Relaxed structures: I4/mmm In(101) on P-43m Cu3NbSe4(110)

10 cells of In(101) on 2 of Cu3NbSe4(110), with [10-1] along [001]; the film is strained by −2.5% and −3.8% in the plane and +5.1% along its normal. The learned potential PET-MAD placed the film on the substrate, for up to three pairs of terminations. DFT then relaxed up to 6 Å on each side of the interface, with the rest of the substrate held and the rest of the film rigid, and the same atoms of each slab alone.

The interface (Cu36In50Nb12Se48), relaxed in r2SCAN+rVV10:
146
Lattice="5.6223 0 0 0 15.9021 0 0 0 50.4" pbc="T T F"
Se 4.296 0.237 6.778
Se 4.296 8.188 6.778
Cu 3.053 2.118 7.272
Cu 3.053 10.069 7.272
Se 1.396 5.998 8.749
Nb 2.812 7.944 8.747
Se 1.396 13.949 8.749
Nb 2.812 15.895 8.747
Cu 0.006 0.035 8.795
Cu 0.006 7.986 8.795
Se 1.383 2.058 8.887
Se 1.383 10.009 8.887
Cu 2.759 5.951 10.744
Cu 2.759 13.902 10.744
Cu 2.852 1.959 10.807
Se 4.225 3.978 10.763
Se 4.208 7.911 10.762
Cu 2.852 9.911 10.807
Se 4.225 11.929 10.763
Se 4.208 15.862 10.762
Se 1.397 1.975 12.759
Cu 0 3.976 12.759
Nb 2.811 3.976 12.759
Se 1.397 5.976 12.759
Se 1.397 9.926 12.759
Cu 0 11.927 12.759
Nb 2.811 11.927 12.759
Se 1.397 13.927 12.759
Se 4.226 0 14.734
Cu 2.811 1.988 14.747
Cu 2.811 5.963 14.747
Se 4.226 7.951 14.734
Cu 2.811 9.939 14.747
Cu 2.811 13.914 14.747
Se 4.226 3.976 14.759
Se 4.226 11.927 14.759
Cu 0 0 16.735
Nb 2.811 0 16.735
Se 1.397 2 16.735
Se 1.397 5.951 16.735
Cu 0 7.951 16.735
Nb 2.811 7.951 16.735
Se 1.397 9.951 16.735
Se 1.397 13.902 16.735
Se 4.226 0 18.735
Cu 2.811 1.988 18.722
Se 4.226 3.976 18.71
Cu 2.811 5.963 18.722
Se 4.226 7.951 18.735
Cu 2.811 9.939 18.722
Se 4.226 11.927 18.71
Cu 2.811 13.914 18.722
Se 1.397 1.975 20.71
Cu 0 3.976 20.71
Nb 2.811 3.976 20.71
Se 1.397 5.976 20.71
Se 1.397 9.926 20.71
Cu 0 11.927 20.71
Nb 2.811 11.927 20.71
Se 1.397 13.927 20.71
Se 4.226 0 22.685
Cu 2.811 1.988 22.698
Se 4.226 3.976 22.71
Cu 2.811 5.963 22.698
Se 4.226 7.951 22.685
Cu 2.811 9.939 22.698
Se 4.226 11.927 22.71
Cu 2.811 13.914 22.698
Cu 0 0 24.686
Nb 2.811 0 24.686
Se 1.397 2 24.686
Se 1.397 5.951 24.686
Cu 0 7.951 24.686
Nb 2.811 7.951 24.686
Se 1.397 9.951 24.686
Se 1.397 13.902 24.686
Se 4.252 3.976 26.616
Cu 2.853 5.957 26.64
Se 4.2 11.905 26.57
Se 4.23 -0.001 26.688
Cu 2.808 2.004 26.676
Se 4.242 7.952 26.677
Cu 2.802 9.917 26.658
Cu 2.82 13.904 26.668
Cu 0.031 11.87 28.491
Nb 2.867 4.019 28.645
Cu 0.061 4.061 28.58
Se 1.474 6.054 28.643
Se 1.426 9.888 28.65
Nb 2.828 11.877 28.614
Se 1.442 2.037 28.696
Se 1.397 13.88 28.66
In 3.738 0.213 30.126
Se 4.333 11.961 30.515
Se 4.325 4.189 30.571
Cu 2.808 6.103 30.652
Cu 2.558 13.642 30.839
In 1.783 8.526 31.618
In 1.564 2.422 32.34
In 1.181 15.298 32.391
In 4.47 6.89 32.621
In 1.475 11.711 32.594
In 4.346 1.615 32.839
In 1.431 5.359 32.789
In 4.526 9.91 32.753
In 4.05 14.204 33.001
In 2.812 0.363 35.33
In 2.816 3.589 35.318
In 2.663 6.804 35.303
In 5.376 11.587 35.341
In 5.432 5.266 35.414
In 5.471 8.391 35.439
In 2.583 9.899 35.36
In 2.621 12.981 35.425
In 0.097 2.173 35.487
In 0.092 14.825 35.502
In 2.524 0.414 38.443
In 5.335 2.004 38.443
In 2.524 3.595 38.443
In 5.335 5.185 38.443
In 2.524 6.775 38.443
In 5.335 8.365 38.443
In 2.524 9.956 38.443
In 5.335 11.546 38.443
In 2.524 13.136 38.443
In 5.335 14.726 38.443
In 0.674 0.407 41.24
In 3.485 1.997 41.24
In 0.674 3.587 41.24
In 3.485 5.177 41.24
In 0.674 6.768 41.24
In 3.485 8.358 41.24
In 0.674 9.948 41.24
In 3.485 11.538 41.24
In 0.674 13.128 41.24
In 3.485 14.719 41.24
In 4.448 0.409 44.03
In 1.637 1.999 44.03
In 4.448 3.589 44.03
In 1.637 5.18 44.03
In 4.448 6.77 44.03
In 1.637 8.36 44.03
In 4.448 9.95 44.03
In 1.637 11.54 44.03
In 4.448 13.131 44.03
In 1.637 14.721 44.03

The strained slab of I4/mmm In(101) alone (In50), relaxed in r2SCAN+rVV10:
50
Lattice="5.6223 0 0 0 15.9021 0 0 0 25.6" pbc="T T F"
In 4.486 0.647 7.086
In 1.673 2.238 7.089
In 4.484 3.828 7.087
In 1.675 5.418 7.087
In 4.488 7.008 7.087
In 1.679 8.598 7.087
In 4.491 10.188 7.087
In 1.68 11.778 7.087
In 4.491 13.368 7.091
In 1.678 14.959 7.087
In 2.676 0.632 9.945
In 5.483 2.229 9.946
In 2.669 3.813 9.945
In 5.478 5.409 9.944
In 2.667 6.994 9.946
In 5.481 8.59 9.944
In 2.674 10.174 9.944
In 5.489 11.77 9.947
In 2.679 13.354 9.946
In 5.49 14.951 9.945
In 0.768 0.645 12.797
In 3.579 2.235 12.797
In 0.768 3.825 12.797
In 3.579 5.416 12.797
In 0.768 7.006 12.797
In 3.579 8.596 12.797
In 0.768 10.186 12.797
In 3.579 11.777 12.797
In 0.768 13.367 12.797
In 3.579 14.957 12.797
In 4.541 0.637 15.594
In 1.73 2.228 15.594
In 4.541 3.818 15.594
In 1.73 5.408 15.594
In 4.541 6.998 15.594
In 1.73 8.588 15.594
In 4.541 10.179 15.594
In 1.73 11.769 15.594
In 4.541 13.359 15.594
In 1.73 14.949 15.594
In 2.693 0.64 18.384
In 5.504 2.23 18.384
In 2.693 3.82 18.384
In 5.504 5.41 18.384
In 2.693 7 18.384
In 5.504 8.591 18.384
In 2.693 10.181 18.384
In 5.504 11.771 18.384
In 2.693 13.361 18.384
In 5.504 14.952 18.384
